Relaxed point defects in SiN2 (Pa-3)

Each is one defect in a periodic cell, named by the atoms that it adds and removes. Nearby atoms may have rearranged, and its site needn't be the most stable one. Unless it was free, the lattice is the bulk crystal's, which may come from another functional.

Cr in place of one Si atom (CrN72Si35, charge -1, atomic moments summing to 2.6 μB), loosely relaxed in r2SCAN:
108
Lattice="0 -4.4401 -8.8802 -8.8802 0 4.4401 -4.4401 8.8802 0" pbc="T T T"
N -2.646 -2.648 -7.08
N -4.012 -0.431 -7.083
N -3.984 3.979 -6.999
Si -4.438 -2.224 -6.659
Si -2.217 -0.004 -6.663
Si -4.431 2.222 -6.659
Si -6.659 4.431 -6.666
N -4.859 -4.017 -6.239
N -6.232 -1.788 -6.242
N -1.798 -1.797 -6.229
N -4.862 0.421 -6.234
N -6.232 2.636 -6.232
N -4.861 4.856 -6.208
N -6.997 -3.988 -4.9
N -8.459 -1.77 -4.866
N -4.01 -1.796 -4.864
N -7.078 0.428 -4.866
N -2.644 0.423 -4.869
N -8.448 2.64 -4.867
N -4.014 2.636 -4.855
N -7.083 4.863 -4.862
Si -6.659 -2.23 -4.446
Si -2.216 -2.22 -4.44
Si -8.876 0.001 -4.443
Si -4.437 -0.004 -4.44
Si -11.104 2.218 -4.448
Si -6.655 2.217 -4.441
Si -8.873 4.438 -4.439
Si -4.439 4.439 -4.436
N -9.335 -2.561 -3.987
N -4.855 -2.643 -4.009
N -10.675 -0.424 -4.016
N -6.231 -0.428 -4.017
N -1.795 -0.43 -4.023
N -9.299 1.792 -4.016
N -4.863 1.788 -4.007
N -10.644 4.014 -4.022
N -6.235 4.011 -4.011
N -4.862 6.236 -4.011
N -7.085 -2.652 -2.649
N -8.447 -0.42 -2.644
N -4.014 -0.426 -2.646
N -11.516 1.789 -2.647
N -7.082 1.793 -2.646
N -2.65 1.799 -2.647
N -8.447 4.014 -2.643
N -4.016 4.01 -2.645
N -7.079 6.236 -2.643
Si -8.884 -2.224 -2.228
Si -6.658 -0.004 -2.223
Si -2.21 0.005 -2.22
Si -8.877 2.22 -2.223
Si -4.438 2.217 -2.22
Si -11.105 4.431 -2.222
Si -6.657 4.44 -2.219
Si -8.877 6.658 -2.221
Si -4.432 6.661 -2.214
N -6.236 -1.8 -1.799
N -9.3 0.426 -1.797
N -4.869 0.422 -1.799
N -10.665 2.637 -1.796
N -6.234 2.643 -1.796
N -1.799 2.647 -1.796
N -9.302 4.863 -1.796
N -4.868 4.856 -1.799
N -6.23 7.088 -1.794
N -3.98 6.997 -0.455
N -8.453 -1.8 -0.431
N -7.081 0.426 -0.431
N -2.671 0.422 -0.42
N -8.453 2.648 -0.435
N -4.016 2.644 -0.426
N -11.52 4.866 -0.419
N -7.084 4.864 -0.426
N -2.64 4.86 -0.426
N -8.46 7.079 -0.433
Si -8.877 -0.003 -0.007
Si -4.442 -0.002 -0.003
Si -11.098 2.218 -0.001
Si -6.66 2.22 -0.002
Si -2.212 2.219 0.006
Si -8.879 4.44 -0.002
Si -4.44 4.435 0.001
Si -11.1 6.657 -0.003
Si -6.656 6.666 0.004
N -6.232 -0.426 0.42
N -9.302 1.801 0.413
N -4.867 1.796 0.425
N -10.671 4.013 0.426
N -6.238 4.009 0.424
N -9.305 6.233 0.422
N -4.857 6.206 0.424
N -6.319 8.424 0.457
N -8.454 -0.419 1.765
N -7.083 1.8 1.79
N -8.454 4.016 1.791
N -11.517 6.233 1.786
N -7.083 6.224 1.8
N -8.456 8.453 1.796
Si -6.657 0.005 2.224
Si -8.885 2.214 2.216
Si -11.098 4.44 2.22
Si -6.658 4.438 2.219
Si -8.877 6.66 2.217
N -9.331 0.458 2.556
N -9.303 4.867 2.64
N -10.669 7.085 2.637
Cr -13.318 8.878 4.439

Cr in place of one Si atom (CrN72Si35, charge +1, atomic moments summing to 1.1 μB), loosely relaxed in r2SCAN:
108
Lattice="0 -4.4401 -8.8802 -8.8802 0 4.4401 -4.4401 8.8802 0" pbc="T T T"
N -2.639 -2.648 -7.084
N -4.013 -0.43 -7.087
N -4.006 4.005 -7.025
Si -4.44 -2.221 -6.663
Si -2.217 -0.002 -6.662
Si -4.437 2.211 -6.655
Si -6.663 4.435 -6.656
N -4.858 -4.019 -6.239
N -6.232 -1.793 -6.237
N -1.796 -1.797 -6.238
N -4.862 0.42 -6.238
N -6.235 2.636 -6.241
N -4.861 4.86 -6.216
N -7.02 -4.006 -4.871
N -8.457 -1.778 -4.864
N -4.011 -1.797 -4.869
N -7.08 0.424 -4.866
N -2.643 0.425 -4.867
N -8.451 2.64 -4.867
N -4.016 2.636 -4.862
N -7.082 4.862 -4.865
Si -6.649 -2.217 -4.44
Si -2.216 -2.221 -4.441
Si -8.878 0.004 -4.44
Si -4.436 -0.003 -4.444
Si -11.09 2.212 -4.44
Si -6.656 2.217 -4.44
Si -8.873 4.437 -4.44
Si -4.436 4.434 -4.437
N -9.304 -2.585 -4.007
N -4.853 -2.641 -4.014
N -10.674 -0.427 -4.016
N -6.233 -0.425 -4.016
N -1.796 -0.428 -4.023
N -9.299 1.794 -4.014
N -4.864 1.789 -4.013
N -10.652 4.013 -4.017
N -6.235 4.012 -4.016
N -4.86 6.234 -4.014
N -7.078 -2.643 -2.642
N -8.45 -0.422 -2.64
N -4.017 -0.426 -2.647
N -11.519 1.795 -2.644
N -7.082 1.795 -2.646
N -2.644 1.796 -2.647
N -8.449 4.015 -2.644
N -4.015 4.01 -2.648
N -7.082 6.234 -2.648
Si -8.876 -2.217 -2.211
Si -6.658 0 -2.22
Si -2.227 0.001 -2.228
Si -8.877 2.219 -2.218
Si -4.439 2.218 -2.224
Si -11.09 4.436 -2.213
Si -6.658 4.437 -2.222
Si -8.878 6.659 -2.222
Si -4.438 6.653 -2.228
N -6.233 -1.797 -1.794
N -9.3 0.426 -1.795
N -4.866 0.422 -1.8
N -10.671 2.641 -1.796
N -6.234 2.642 -1.798
N -1.796 2.642 -1.798
N -9.298 4.863 -1.797
N -4.865 4.858 -1.802
N -6.237 7.081 -1.801
N -8.455 -1.798 -0.426
N -7.08 0.425 -0.427
N -2.664 0.424 -0.425
N -8.453 2.646 -0.429
N -4.017 2.643 -0.429
N -11.518 4.865 -0.418
N -7.084 4.862 -0.427
N -2.641 4.862 -0.424
N -4.01 7.022 -0.435
N -8.46 7.078 -0.431
Si -8.877 0.002 -0.005
Si -4.444 0 -0.004
Si -11.098 2.219 -0.002
Si -6.659 2.22 -0.002
Si -2.227 2.224 -0.003
Si -8.88 4.438 0
Si -4.438 4.433 -0.002
Si -11.098 6.657 0
Si -6.664 6.653 -0.003
Cr -4.44 8.878 0
N -6.233 -0.425 0.423
N -9.3 1.8 0.42
N -4.865 1.797 0.423
N -10.671 4.012 0.427
N -6.236 4.012 0.422
N -9.303 6.234 0.424
N -4.859 6.213 0.423
N -6.296 8.441 0.428
N -8.455 -0.423 1.775
N -7.081 1.799 1.797
N -8.454 4.017 1.795
N -11.52 6.234 1.794
N -7.085 6.228 1.795
N -8.456 8.454 1.794
Si -6.652 0.001 2.214
Si -8.878 2.226 2.212
Si -11.099 4.44 2.221
Si -6.657 4.438 2.218
Si -8.877 6.657 2.22
N -9.308 0.432 2.583
N -9.302 4.866 2.645
N -10.677 7.084 2.642
